Relaxed structures from a DFT study of an O vacancy holding one H in amorphous In-Zn oxide (In:Zn = 1:2)

They can include metastable forms and reference structures, such as a clean host or a free molecule. Learned potentials proposed many of the starting structures, and made any amorphous part.

A periodic cell (HIn24O83Zn48, charge +1), relaxed in r2SCAN:
156
Lattice="12.443 0 0 0 12.443 0 0 0 12.443" pbc="T T T"
O 1.563 6.508 0.035
O 11.495 11.466 0.001
O 8.892 6.052 0.101
Zn 10.88 6.398 0.092
O 8.937 9.61 0.243
O 3.756 10.788 0.262
Zn 7.707 1.834 0.514
In 3.862 6.069 0.54
In 4.364 0.404 0.634
In 11.081 9.45 0.68
O 2.161 0.314 1.087
O 3.725 8.184 1.109
Zn 0.722 1.659 1.249
O 4.771 2.393 1.179
O 8.437 0.06 1.336
O 11.13 2.018 1.305
O 0.75 9.737 1.367
O 6.431 10.386 1.492
O 5.824 5.859 1.605
O 11.607 7.449 1.613
In 1.476 7.824 1.63
Zn 6.017 7.895 1.602
In 10.498 0.016 1.816
Zn 3.108 3.243 1.821
O 0.813 3.869 1.792
In 7.916 5.182 1.817
O 7.593 3.035 2.098
In 8.315 9.723 2.296
In 4.19 10.105 2.267
O 7.865 7.702 2.351
Zn 11.393 3.612 2.479
O 3.381 5.125 2.481
O 10.358 10.301 2.562
Zn 6.741 11.97 2.686
O 4.572 12.153 2.74
O 0.017 0.076 2.797
Zn 5.774 2.526 2.826
O 9.834 4.812 2.758
Zn 2.555 0.139 3.084
Zn 10.764 6.513 3.059
Zn 0.564 10.663 3.093
Zn 1.588 5.106 3.247
O 2.517 2.043 3.286
O 2.131 7.372 3.54
In 5.159 5.423 3.608
O 5.104 8.78 3.605
Zn 8.357 1.901 3.652
O 2.473 10.706 3.783
O 6.567 1.044 3.853
O 9.859 0.649 3.968
O 7.345 5.427 3.978
O 12.252 5.601 3.981
H 11.432 2.926 4.074
O 7.693 10.71 4.053
Zn 8.038 7.258 4.243
O 0.008 9.351 4.421
Zn 10.548 9.477 4.376
In 11.91 1.096 4.528
O 5.035 3.49 4.473
Zn 9.066 4.492 4.581
O 10.02 7.555 4.564
Zn 4.942 0.387 4.768
In 0.512 7.405 4.881
In 3.605 8.146 4.948
Zn 6.22 9.704 5.051
Zn 8.893 11.81 5.137
In 2.874 2.798 5.18
O 1.973 4.745 5.186
O 8.196 2.923 5.307
O 4.707 6.347 5.468
Zn 1.399 10.3 5.645
O 7.309 8.2 5.728
O 0.168 11.886 5.719
O 0.719 2.235 5.834
Zn 6.465 3.759 5.822
In 12.347 4.354 5.881
O 5.548 11.366 5.88
O 9.966 10.348 5.998
O 3.565 0.99 6.082
O 10.205 4.821 6.106
O 1.881 8.417 6.21
Zn 10.433 6.763 6.369
Zn 3.328 5.404 6.51
O 4.639 8.942 6.589
O 12.38 6.42 6.66
Zn 6.291 6.897 6.743
Zn 8.614 9.16 6.812
O 8.54 0.084 6.979
Zn 8.135 1.943 6.989
Zn 11.196 11.336 7.101
In 1.313 0.573 7.175
O 3.248 3.604 7.194
O 7.213 5.172 7.184
Zn 6.737 11.939 7.314
In 4.178 10.823 7.424
O 6.266 2.6 7.489
O 2.097 11.039 7.542
Zn 9.123 4.467 7.707
Zn 1.314 7.306 7.788
O 9.565 7.727 7.75
In 4.324 1.958 8.048
O 12.229 3.764 8.008
O 7.54 10.253 8.035
O 11.823 0.405 8.145
O 3.064 6.481 8.123
Zn 4.265 7.986 8.313
O 9.202 2.647 8.437
O 5.19 0.01 8.476
Zn 11.151 2.19 8.475
Zn 1.708 3.469 8.464
O 2.268 1.613 8.731
O 6.159 7.516 8.732
Zn 6.321 4.151 8.761
Zn 8.936 11.366 8.751
Zn 8.182 6.684 8.935
O 10.772 10.485 9.008
O 0.059 7.346 9.285
O 3.919 9.656 9.288
O 9.804 5.399 9.355
In 11.886 5.272 9.488
In 10.55 8.445 9.525
Zn 6.884 9.234 9.537
Zn 2.061 10.4 9.467
O 4.604 3.686 9.66
Zn 3.375 5.328 9.763
O 1.495 4.739 9.955
O 7.181 5.257 10.094
Zn 8.965 1.688 10.196
O 8.53 8.225 10.168
O 10.977 1.66 10.373
In 11.419 12.072 10.369
Zn 5.379 12.292 10.403
O 1.134 11.854 10.47
O 8.86 12.195 10.466
Zn 1.933 1.245 10.648
Zn 5.972 6.599 10.644
O 6.096 10.486 10.799
O 4.072 6.742 10.945
Zn 8.815 4.716 11.024
O 3.871 1.036 11.063
Zn 0.874 7.733 11.059
O 1.98 9.297 11.127
Zn 4.383 2.903 11.449
O 11.325 8.12 11.485
In 4.301 9.104 11.459
O 11.507 4.769 11.61
O 8.805 2.9 11.706
O 0.856 2.31 11.817
Zn 10.996 2.749 11.948
O 6.363 0.578 12.066
In 1.145 4.376 12.115
Zn 8.198 7.879 12.059
O 6.199 7.976 12.05
In 7.63 11.268 12.095
O 3.237 4.162 12.348
In 1.558 11.063 12.396

A periodic cell (HIn24O83Zn48, charge +1), relaxed in HSE06:
156
Lattice="12.443 0 0 0 12.443 0 0 0 12.443" pbc="T T T"
O 1.561 6.519 0.049
O 11.472 11.458 0.002
O 8.884 6.048 0.119
Zn 10.875 6.404 0.086
O 8.931 9.62 0.243
O 3.76 10.786 0.271
Zn 7.724 1.834 0.513
In 3.855 6.075 0.547
In 4.362 0.406 0.636
In 11.071 9.454 0.676
O 2.153 0.306 1.073
O 3.754 8.186 1.109
Zn 0.713 1.652 1.227
O 4.758 2.388 1.18
O 8.447 0.058 1.337
O 11.13 2.005 1.3
O 0.747 9.729 1.35
O 6.431 10.393 1.491
O 5.824 5.859 1.613
O 11.602 7.457 1.607
In 1.463 7.826 1.634
Zn 6.006 7.895 1.58
In 10.498 0.01 1.818
Zn 3.113 3.255 1.826
O 0.813 3.871 1.785
In 7.914 5.18 1.83
O 7.592 3.043 2.093
O 7.843 7.734 2.348
In 8.308 9.738 2.286
In 4.19 10.116 2.272
Zn 11.389 3.6 2.471
O 3.383 5.139 2.482
O 10.348 10.296 2.555
Zn 6.742 11.974 2.683
O 4.567 12.156 2.732
O 0.005 0.07 2.802
Zn 5.776 2.528 2.819
O 9.835 4.812 2.758
Zn 2.55 0.148 3.066
Zn 10.77 6.512 3.06
Zn 0.56 10.654 3.08
Zn 1.585 5.092 3.247
O 2.52 2.052 3.293
O 2.133 7.39 3.529
In 5.159 5.425 3.605
O 5.075 8.813 3.623
Zn 8.353 1.899 3.658
O 6.563 1.048 3.847
O 2.463 10.717 3.763
O 9.868 0.652 3.973
O 7.347 5.441 3.967
O 12.262 5.62 3.985
O 7.696 10.714 4.045
H 11.44 2.924 4.09
Zn 8.032 7.275 4.232
O 0.008 9.343 4.415
Zn 10.551 9.471 4.375
In 11.913 1.088 4.525
O 5.04 3.506 4.462
Zn 9.068 4.499 4.585
O 10.012 7.553 4.559
Zn 4.952 0.384 4.777
In 0.53 7.411 4.873
In 3.61 8.144 4.956
Zn 6.218 9.71 5.045
Zn 8.898 11.807 5.14
In 2.857 2.793 5.182
O 1.962 4.729 5.189
O 8.2 2.928 5.308
O 4.7 6.348 5.454
Zn 1.412 10.307 5.622
O 7.307 8.208 5.728
O 0.176 11.889 5.721
O 0.707 2.226 5.835
Zn 6.466 3.751 5.822
In 12.347 4.362 5.882
O 5.537 11.36 5.894
O 9.97 10.348 5.999
O 3.571 1.008 6.073
O 10.219 4.824 6.105
O 1.885 8.422 6.196
Zn 10.442 6.768 6.362
Zn 3.329 5.398 6.506
O 12.39 6.429 6.639
O 4.624 8.942 6.599
Zn 6.301 6.897 6.741
Zn 8.619 9.154 6.821
O 8.523 0.08 6.981
Zn 8.132 1.939 6.989
Zn 11.211 11.325 7.101
In 1.309 0.57 7.176
O 3.245 3.598 7.186
O 7.22 5.173 7.193
Zn 6.73 11.917 7.328
In 4.179 10.814 7.434
O 6.257 2.596 7.487
O 2.113 11.051 7.541
Zn 9.142 4.457 7.708
Zn 1.307 7.298 7.781
O 9.58 7.725 7.757
In 4.318 1.955 8.028
O 12.228 3.772 8.009
O 11.837 0.393 8.149
O 3.059 6.481 8.118
O 7.552 10.247 8.05
Zn 4.264 7.987 8.319
O 9.213 2.635 8.428
O 5.176 0.01 8.478
Zn 11.161 2.178 8.477
Zn 1.707 3.464 8.463
O 2.269 1.608 8.722
O 6.157 7.513 8.732
Zn 6.313 4.148 8.76
Zn 8.941 11.368 8.759
Zn 8.188 6.671 8.944
O 10.774 10.482 9.026
O 0.048 7.336 9.287
O 3.924 9.659 9.3
O 9.814 5.388 9.358
In 11.889 5.267 9.496
In 10.547 8.443 9.527
Zn 6.892 9.226 9.548
Zn 2.076 10.414 9.476
O 4.595 3.68 9.653
Zn 3.367 5.332 9.769
O 1.489 4.736 9.958
O 7.177 5.25 10.098
Zn 8.977 1.683 10.193
O 8.541 8.21 10.171
O 10.984 1.631 10.373
In 11.426 12.058 10.381
Zn 5.374 12.29 10.408
O 1.131 11.844 10.494
O 8.83 12.197 10.469
Zn 1.933 1.236 10.646
Zn 5.969 6.601 10.635
O 6.099 10.486 10.809
Zn 8.805 4.718 11.033
O 4.073 6.733 10.959
O 3.867 1.031 11.079
Zn 0.87 7.745 11.061
O 1.993 9.297 11.131
Zn 4.369 2.905 11.446
O 11.32 8.134 11.482
In 4.31 9.107 11.47
O 11.521 4.775 11.609
O 8.818 2.895 11.699
O 0.86 2.326 11.807
Zn 11.008 2.741 11.938
O 6.199 7.982 12.031
O 6.356 0.574 12.085
In 1.151 4.382 12.118
Zn 8.198 7.884 12.064
In 7.622 11.276 12.098
O 3.235 4.178 12.35
In 1.581 11.046 12.4

A periodic cell (In24O84Zn48), relaxed in r2SCAN:
156
Lattice="12.443 0 0 0 12.443 0 0 0 12.443" pbc="T T T"
O 1.564 6.476 0.038
O 11.505 11.437 0.009
O 8.875 6.019 0.12
Zn 10.861 6.361 0.086
O 8.938 9.55 0.252
O 3.763 10.763 0.254
Zn 7.708 1.807 0.518
In 3.85 6.047 0.511
In 4.37 0.382 0.643
In 11.088 9.423 0.674
O 2.165 0.277 1.095
O 3.742 8.162 1.095
O 4.79 2.377 1.168
O 8.446 0.029 1.33
Zn 0.726 1.626 1.252
O 11.133 1.981 1.305
O 0.766 9.709 1.375
O 6.453 10.321 1.492
O 5.796 5.826 1.582
O 11.6 7.442 1.583
In 1.463 7.781 1.647
Zn 6.018 7.849 1.591
Zn 3.122 3.219 1.804
O 0.838 3.807 1.759
In 7.89 5.166 1.892
In 10.504 12.427 1.854
O 7.603 3.002 2.099
In 8.324 9.627 2.314
In 4.195 10.07 2.26
Zn 11.411 3.612 2.431
O 3.336 5.121 2.447
O 7.841 7.616 2.404
O 10.356 10.258 2.558
O 9.831 4.842 2.72
Zn 6.769 11.927 2.662
O 4.593 12.11 2.724
O 0.027 0.062 2.835
Zn 5.78 2.527 2.837
Zn 10.743 6.541 3.049
Zn 2.574 0.116 3.096
Zn 0.577 10.648 3.097
Zn 1.558 5.04 3.224
O 2.56 2.017 3.27
O 2.188 7.422 3.547
Zn 8.37 1.843 3.635
In 5.085 5.427 3.596
O 5.11 8.773 3.614
O 6.583 1.009 3.821
O 2.481 10.696 3.804
O 9.855 0.573 3.95
O 12.288 5.696 3.895
O 7.21 5.352 4.035
O 7.713 10.679 4.037
O 11.319 3.065 4.329
Zn 8.038 7.098 4.315
O 0.01 9.326 4.41
Zn 10.553 9.453 4.383
O 5.032 3.481 4.451
Zn 9.535 4.121 4.546
In 11.915 1.076 4.588
O 9.991 7.546 4.566
Zn 5.009 0.368 4.777
In 0.556 7.391 4.878
In 3.615 8.173 4.972
Zn 6.257 9.678 5.021
Zn 8.903 11.776 5.143
In 2.907 2.744 5.181
O 1.954 4.679 5.151
O 8.249 2.89 5.283
O 4.661 6.345 5.475
Zn 6.621 3.928 5.674
O 7.304 8.171 5.727
Zn 1.388 10.282 5.65
In 12.332 4.266 5.822
O 0.136 11.821 5.767
O 0.877 2.102 5.886
O 5.585 11.317 5.88
O 9.959 10.311 6.008
O 3.676 0.964 6.081
O 10.199 4.862 6.19
O 1.88 8.421 6.237
Zn 10.466 6.762 6.36
Zn 3.289 5.378 6.486
O 12.415 6.367 6.63
O 4.646 8.914 6.632
Zn 6.229 6.928 6.756
Zn 8.611 9.118 6.809
O 8.557 0.072 6.98
Zn 8.093 1.931 6.972
Zn 11.186 11.287 7.129
In 1.307 0.516 7.227
O 3.252 3.591 7.19
O 7.232 5.239 7.217
Zn 6.767 11.903 7.314
O 6.277 2.657 7.407
In 4.208 10.815 7.433
O 2.128 11.015 7.558
Zn 9.118 4.449 7.725
O 9.584 7.708 7.75
Zn 1.302 7.263 7.784
In 4.37 1.954 8.002
O 12.229 3.706 7.983
O 7.558 10.223 8.044
O 3.054 6.448 8.119
O 11.809 0.37 8.179
Zn 4.226 7.965 8.349
O 9.181 2.617 8.434
Zn 1.702 3.413 8.425
O 5.236 0.002 8.479
Zn 11.129 2.16 8.472
O 2.319 1.577 8.736
Zn 6.322 4.151 8.716
O 6.131 7.508 8.75
Zn 8.947 11.335 8.765
Zn 8.166 6.645 8.897
O 10.778 10.449 9.027
O 0.055 7.295 9.283
O 3.932 9.652 9.309
O 9.803 5.374 9.383
In 11.883 5.218 9.467
In 10.546 8.401 9.525
Zn 6.886 9.204 9.542
Zn 2.07 10.373 9.476
O 4.623 3.655 9.647
Zn 3.374 5.276 9.741
O 1.491 4.687 9.934
O 7.17 5.225 10.091
Zn 8.959 1.663 10.192
O 8.522 8.179 10.155
O 10.97 1.647 10.38
In 11.424 12.058 10.382
Zn 5.4 12.272 10.408
O 1.141 11.83 10.472
O 8.871 12.167 10.477
Zn 1.961 1.218 10.643
Zn 5.963 6.566 10.634
O 6.114 10.463 10.805
O 4.059 6.715 10.918
Zn 8.791 4.697 11.042
O 3.891 1.002 11.075
Zn 0.867 7.696 11.059
O 1.971 9.264 11.124
Zn 4.408 2.874 11.437
O 11.323 8.091 11.475
In 4.311 9.081 11.462
O 11.515 4.735 11.612
O 8.798 2.871 11.704
O 0.872 2.262 11.809
Zn 10.97 2.728 11.96
Zn 8.198 7.827 12.043
O 6.198 7.945 12.037
O 6.375 0.541 12.078
In 1.153 4.33 12.09
In 7.644 11.227 12.111
O 3.247 4.133 12.318
In 1.564 11.033 12.398

A periodic cell (HIn24O83Zn48, charge -1), relaxed in r2SCAN:
156
Lattice="12.443 0 0 0 12.443 0 0 0 12.443" pbc="T T T"
O 11.598 11.473 0
O 8.829 6.006 0.055
O 1.545 6.553 0.139
O 8.992 9.612 0.203
O 3.649 10.754 0.381
Zn 7.755 1.811 0.489
In 3.821 6.149 0.606
In 11.07 9.497 0.614
In 4.298 0.322 0.742
O 8.656 0.129 1.101
O 2.024 0.307 1.127
O 4.084 8.225 1.092
Zn 0.73 1.744 1.174
O 4.737 2.347 1.165
O 11.174 2.051 1.326
O 6.584 10.434 1.404
O 11.26 7.534 1.481
Zn 6.039 8.002 1.521
O 0.739 9.655 1.459
O 5.826 5.862 1.615
O 0.833 3.794 1.738
Zn 3.156 3.28 1.807
In 7.891 5.183 1.798
In 10.574 0.044 1.885
In 1.009 7.605 1.851
O 7.541 3.039 2.051
O 7.84 7.752 2.308
In 8.384 9.769 2.281
In 3.709 9.934 2.448
Zn 11.39 3.608 2.485
O 3.373 5.172 2.539
O 10.428 10.289 2.596
O 9.857 4.82 2.743
Zn 5.722 2.497 2.816
Zn 6.452 11.752 2.802
O 4.408 12.007 2.802
Zn 10.687 6.558 3.032
O 12.411 0.107 3.114
Zn 2.219 0.222 3.137
Zn 1.576 4.84 3.225
Zn 0.39 10.615 3.196
O 2.621 2.104 3.295
O 0.184 6.207 3.286
Zn 8.241 1.795 3.526
O 2.401 7.887 3.464
In 5.205 5.391 3.621
O 5.118 9.055 3.736
O 9.674 0.539 3.81
O 6.441 0.968 3.778
O 7.38 5.438 3.942
O 2.295 10.824 3.889
H 11.804 3.575 4.142
O 7.662 10.644 4.061
Zn 7.975 7.31 4.199
Zn 10.547 9.399 4.45
O 5.072 3.468 4.496
O 9.959 7.5 4.548
O 12.437 9.232 4.511
Zn 9.04 4.47 4.553
Zn 4.744 0.269 4.729
In 0.813 7.373 4.878
In 11.613 0.934 4.957
In 3.788 8.187 5.067
Zn 8.816 11.74 5.146
In 2.85 2.782 5.224
O 8.296 2.812 5.219
O 1.871 4.78 5.158
Zn 6.271 9.805 5.243
O 4.739 6.321 5.486
Zn 1.496 10.237 5.716
Zn 6.551 3.461 5.84
O 7.297 8.143 5.754
O 0.823 2.155 5.89
In 12.296 4.173 5.938
O 0.224 11.696 5.909
O 9.929 10.318 6.024
O 5.661 11.566 6.006
O 3.513 0.986 6.144
O 10.181 4.809 6.093
Zn 10.478 6.746 6.32
O 2.007 8.38 6.308
Zn 9.455 1.769 6.459
Zn 3.338 5.404 6.491
O 12.425 6.336 6.504
O 4.778 8.99 6.7
Zn 6.376 6.778 6.77
O 8.495 0.122 6.93
Zn 8.572 9.132 6.878
O 7.174 4.992 7.146
In 1.429 0.472 7.209
Zn 6.635 0.47 7.172
O 3.198 3.64 7.204
Zn 11.218 11.23 7.194
O 6.163 2.419 7.466
In 4.491 10.844 7.627
O 2.351 11.018 7.628
Zn 9.06 4.378 7.675
O 9.6 7.671 7.725
Zn 1.328 7.212 7.792
O 12.222 3.761 8.05
O 7.438 10.182 8.027
O 3.113 6.456 8.132
O 11.945 0.323 8.247
In 4.217 1.989 8.151
O 9.284 2.555 8.294
Zn 4.33 7.952 8.364
Zn 11.251 2.107 8.479
Zn 1.679 3.484 8.5
O 5.214 0.132 8.619
Zn 8.707 11.443 8.632
Zn 6.321 4.025 8.731
O 6.221 7.418 8.731
O 2.218 1.643 8.792
Zn 8.208 6.646 8.964
O 10.722 10.476 9.002
O 0.066 7.296 9.242
O 9.764 5.323 9.334
O 4.051 9.591 9.395
In 11.843 5.262 9.504
In 10.569 8.454 9.471
Zn 2.167 10.378 9.49
Zn 6.924 9.211 9.589
O 4.597 3.623 9.699
Zn 3.405 5.304 9.787
O 1.493 4.793 9.96
Zn 8.984 1.678 10.08
O 7.144 5.159 10.06
O 8.587 8.175 10.159
In 11.44 12.042 10.33
O 10.981 1.635 10.378
O 8.823 12.203 10.37
O 1.168 11.817 10.492
Zn 5.438 12.369 10.505
Zn 5.967 6.528 10.637
Zn 1.92 1.196 10.692
O 6.133 10.52 10.844
Zn 8.762 4.664 11.001
O 4.077 6.686 10.98
Zn 0.899 7.741 11.067
O 1.999 9.284 11.121
O 3.826 1.005 11.174
O 11.373 8.142 11.407
Zn 4.38 2.865 11.532
In 4.417 9.173 11.539
O 8.831 2.86 11.643
O 11.508 4.785 11.612
O 0.841 2.369 11.748
Zn 10.967 2.733 11.938
O 6.294 7.961 11.921
O 6.333 0.595 12.147
In 1.163 4.416 12.091
Zn 8.241 7.889 12.057
In 7.69 11.317 12.098
O 3.247 4.204 12.382
Zn 10.778 6.42 12.412
In 1.492 11.002 12.426

A periodic cell (HIn24O83Zn48, charge -1), relaxed in HSE06:
156
Lattice="12.443 0 0 0 12.443 0 0 0 12.443" pbc="T T T"
O 8.826 6.001 0.076
O 1.537 6.557 0.15
O 8.99 9.618 0.2
O 3.647 10.755 0.391
Zn 7.774 1.807 0.482
In 3.811 6.155 0.611
In 11.06 9.497 0.61
In 4.296 0.326 0.744
O 8.696 0.132 1.053
O 2.012 0.3 1.117
Zn 0.724 1.742 1.14
O 4.093 8.228 1.092
O 4.712 2.347 1.173
O 11.184 2.041 1.323
O 6.599 10.465 1.401
O 11.264 7.538 1.475
Zn 6.044 7.972 1.506
O 0.73 9.645 1.452
O 5.83 5.855 1.623
O 0.854 3.79 1.732
Zn 3.143 3.289 1.817
In 7.892 5.166 1.808
In 10.568 0.047 1.904
In 1.002 7.609 1.852
O 7.538 3.04 2.042
O 7.834 7.781 2.31
In 8.376 9.784 2.268
In 3.723 9.95 2.444
Zn 11.403 3.603 2.476
O 3.378 5.183 2.537
O 10.414 10.288 2.585
O 9.864 4.816 2.74
Zn 5.718 2.496 2.81
Zn 6.446 11.748 2.824
O 4.409 12.01 2.793
Zn 10.69 6.559 3.026
O 12.39 0.1 3.133
Zn 2.192 0.23 3.123
Zn 1.579 4.856 3.231
Zn 0.39 10.609 3.185
O 2.633 2.1 3.316
O 0.187 6.219 3.282
Zn 8.226 1.798 3.54
O 2.387 7.875 3.469
In 5.206 5.392 3.618
O 5.088 9.07 3.749
O 9.643 0.526 3.789
O 6.428 0.973 3.784
O 7.386 5.448 3.93
O 2.295 10.821 3.863
O 7.66 10.629 4.059
H 11.827 3.582 4.151
Zn 7.981 7.319 4.192
Zn 10.544 9.403 4.448
O 5.084 3.488 4.485
O 9.965 7.499 4.547
O 12.432 9.238 4.509
Zn 9.05 4.473 4.555
Zn 4.731 0.272 4.729
In 0.803 7.388 4.869
In 11.607 0.93 4.983
In 3.776 8.185 5.065
Zn 8.816 11.734 5.14
In 2.828 2.776 5.237
O 8.293 2.825 5.22
O 1.87 4.761 5.162
Zn 6.261 9.799 5.247
O 4.731 6.328 5.47
Zn 1.501 10.241 5.699
Zn 6.551 3.468 5.843
O 7.298 8.141 5.752
O 0.833 2.158 5.916
In 12.3 4.164 5.946
O 0.245 11.699 5.923
O 9.934 10.321 6.029
O 5.64 11.562 6.008
O 3.512 0.998 6.147
O 10.198 4.806 6.094
Zn 10.487 6.742 6.32
O 2 8.383 6.295
Zn 9.456 1.755 6.444
Zn 3.336 5.402 6.485
O 12.436 6.335 6.482
O 4.756 8.992 6.698
Zn 6.377 6.78 6.765
O 8.468 0.121 6.918
Zn 8.583 9.119 6.88
In 1.445 0.469 7.212
Zn 6.612 0.478 7.157
O 3.204 3.64 7.203
O 7.188 4.998 7.16
Zn 11.225 11.238 7.199
O 6.149 2.425 7.465
In 4.494 10.841 7.632
O 2.372 11.028 7.635
Zn 9.082 4.36 7.676
O 9.622 7.671 7.734
Zn 1.318 7.205 7.781
O 7.442 10.155 8.028
In 4.215 1.993 8.147
O 12.222 3.767 8.059
O 3.105 6.458 8.126
O 11.983 0.315 8.262
O 9.315 2.538 8.287
Zn 4.328 7.955 8.363
Zn 11.268 2.095 8.5
Zn 1.681 3.482 8.496
O 5.204 0.134 8.62
Zn 8.673 11.455 8.618
Zn 6.31 4.036 8.732
O 6.215 7.408 8.728
O 2.23 1.644 8.788
Zn 8.213 6.635 8.97
O 10.729 10.484 9.024
O 0.054 7.29 9.241
O 9.774 5.315 9.335
O 4.063 9.589 9.406
In 11.845 5.263 9.51
In 10.562 8.463 9.477
Zn 2.196 10.386 9.501
Zn 6.925 9.206 9.596
O 4.593 3.621 9.697
Zn 3.396 5.31 9.793
O 1.488 4.793 9.961
Zn 8.982 1.663 10.075
O 7.144 5.157 10.068
O 8.592 8.164 10.16
In 11.509 12.021 10.321
O 8.68 12.222 10.343
O 10.969 1.573 10.39
O 1.205 11.817 10.508
Zn 5.455 12.375 10.508
Zn 5.965 6.534 10.633
Zn 1.942 1.2 10.692
O 6.123 10.514 10.858
Zn 8.761 4.671 11.007
O 4.081 6.673 10.995
Zn 0.892 7.75 11.071
O 2.001 9.286 11.126
O 3.837 1.01 11.188
O 11.363 8.145 11.402
Zn 4.375 2.873 11.541
O 8.847 2.863 11.631
O 11.519 4.788 11.607
In 4.43 9.187 11.552
O 0.84 2.382 11.726
Zn 10.964 2.712 11.927
O 6.294 7.966 11.916
In 1.166 4.419 12.088
Zn 8.242 7.894 12.06
In 7.68 11.326 12.099
O 6.319 0.595 12.175
O 3.24 4.219 12.381
Zn 10.776 6.42 12.41
In 1.496 10.986 12.434
O 11.619 11.443 12.418

A periodic cell (HIn24O83Zn48, charge +1), relaxed in r2SCAN:
156
Lattice="12.443 0 0 0 12.443 0 0 0 12.443" pbc="T T T"
O 1.525 6.489 0.035
O 8.896 6.043 0.12
Zn 10.89 6.373 0.114
O 8.933 9.611 0.243
O 3.744 10.737 0.21
Zn 7.695 1.823 0.468
In 4.298 0.362 0.619
In 3.877 6.081 0.555
In 11.067 9.436 0.68
O 2.14 0.21 1.134
Zn 0.591 1.394 1.085
O 3.655 8.164 1.124
O 4.406 2.394 1.23
O 8.406 0.056 1.3
O 11.106 2.001 1.259
O 0.72 9.709 1.365
O 6.417 10.326 1.476
O 5.822 5.894 1.634
O 11.587 7.423 1.649
In 1.434 7.796 1.629
Zn 6.062 7.908 1.618
O 0.913 3.875 1.82
In 7.923 5.209 1.839
In 10.454 12.433 1.774
Zn 2.781 3.13 1.98
O 7.412 3.083 1.994
In 4.175 10.029 2.226
In 8.3 9.71 2.293
O 3.392 5.04 2.449
O 7.911 7.674 2.376
Zn 11.481 3.464 2.596
O 10.323 10.294 2.56
O 12.366 0.004 2.713
Zn 5.586 2.566 2.73
Zn 6.654 11.944 2.661
O 4.553 12.079 2.669
O 9.867 4.697 2.77
Zn 2.645 0.023 3.127
Zn 10.771 6.425 3.072
Zn 0.558 10.665 3.093
Zn 1.644 5.209 3.308
O 2.26 1.871 3.542
Zn 8.111 2.042 3.547
O 2.099 7.337 3.544
In 5.142 5.448 3.613
O 5.115 8.738 3.595
O 6.42 1.087 3.747
O 9.529 0.668 3.846
O 2.496 10.59 3.768
O 7.359 5.407 3.992
O 12.266 5.568 4.021
O 7.623 10.725 4.02
H 10.192 1.225 4.295
In 0.119 1.474 4.279
Zn 8.065 7.237 4.271
Zn 10.543 9.461 4.348
O 5.011 3.501 4.47
O 0.002 9.388 4.46
Zn 9.106 4.469 4.599
O 10.059 7.533 4.57
Zn 5.03 0.476 4.912
In 0.483 7.432 4.904
In 3.586 8.166 4.941
Zn 6.192 9.688 5.066
O 2.053 4.815 5.221
Zn 8.752 11.776 5.168
In 2.987 2.875 5.298
O 8.175 2.912 5.272
O 4.729 6.376 5.473
O 0.337 12.058 5.588
O 7.347 8.224 5.729
Zn 1.407 10.337 5.651
Zn 6.475 3.806 5.822
In 12.388 4.379 5.928
O 9.986 10.408 5.948
O 5.609 11.383 5.917
O 0.944 2.391 6.055
O 10.214 4.818 6.126
O 3.652 1.03 6.16
O 1.879 8.427 6.215
Zn 10.438 6.756 6.393
Zn 3.359 5.48 6.583
O 4.646 8.964 6.573
O 12.389 6.434 6.681
Zn 6.307 6.931 6.745
Zn 8.659 9.183 6.813
Zn 11.226 11.518 6.874
O 8.556 0.104 6.97
Zn 8.14 1.963 6.978
In 1.369 0.594 7.198
O 7.23 5.198 7.184
O 3.343 3.681 7.274
In 4.2 10.847 7.43
Zn 6.764 11.959 7.402
O 6.293 2.617 7.462
O 2.114 11.045 7.535
Zn 9.14 4.477 7.731
Zn 1.327 7.31 7.814
O 9.582 7.748 7.755
O 12.193 3.788 8.04
O 7.582 10.263 8.035
O 11.841 0.401 8.102
In 4.369 2 8.139
O 3.067 6.503 8.207
Zn 4.27 8.001 8.321
O 9.216 2.649 8.427
Zn 1.703 3.498 8.426
O 5.214 0.027 8.509
Zn 11.167 2.186 8.467
O 2.294 1.652 8.749
O 6.174 7.545 8.721
Zn 6.338 4.173 8.754
Zn 9 11.354 8.754
Zn 8.189 6.705 8.933
O 10.779 10.495 9.035
O 0.04 7.355 9.287
O 3.931 9.685 9.273
O 9.791 5.413 9.379
Zn 2.055 10.38 9.438
In 11.872 5.281 9.514
In 10.563 8.465 9.54
Zn 6.909 9.249 9.531
O 4.683 3.631 9.682
O 1.459 4.743 9.94
Zn 3.37 5.291 9.919
O 7.176 5.291 10.094
Zn 8.963 1.68 10.163
O 8.54 8.236 10.171
In 11.454 12.06 10.34
O 10.988 1.643 10.373
O 8.762 12.217 10.446
Zn 5.372 12.274 10.427
O 1.153 11.845 10.462
Zn 1.943 1.229 10.619
Zn 5.968 6.625 10.641
O 6.098 10.476 10.799
O 4.08 6.864 10.942
Zn 8.786 4.732 11.032
O 3.864 1.011 11.06
Zn 0.864 7.701 11.057
O 1.95 9.273 11.076
In 4.298 9.072 11.424
Zn 4.346 2.871 11.48
O 11.312 8.091 11.507
O 11.512 4.741 11.639
O 8.791 2.898 11.68
O 0.93 2.286 11.834
Zn 10.914 2.785 11.934
O 3.297 4.364 12.009
O 6.299 0.586 12.133
In 1.17 4.354 12.113
Zn 8.213 7.873 12.054
O 6.223 7.971 12.078
In 7.612 11.262 12.089
In 1.559 10.987 12.37
O 11.487 11.454 12.415
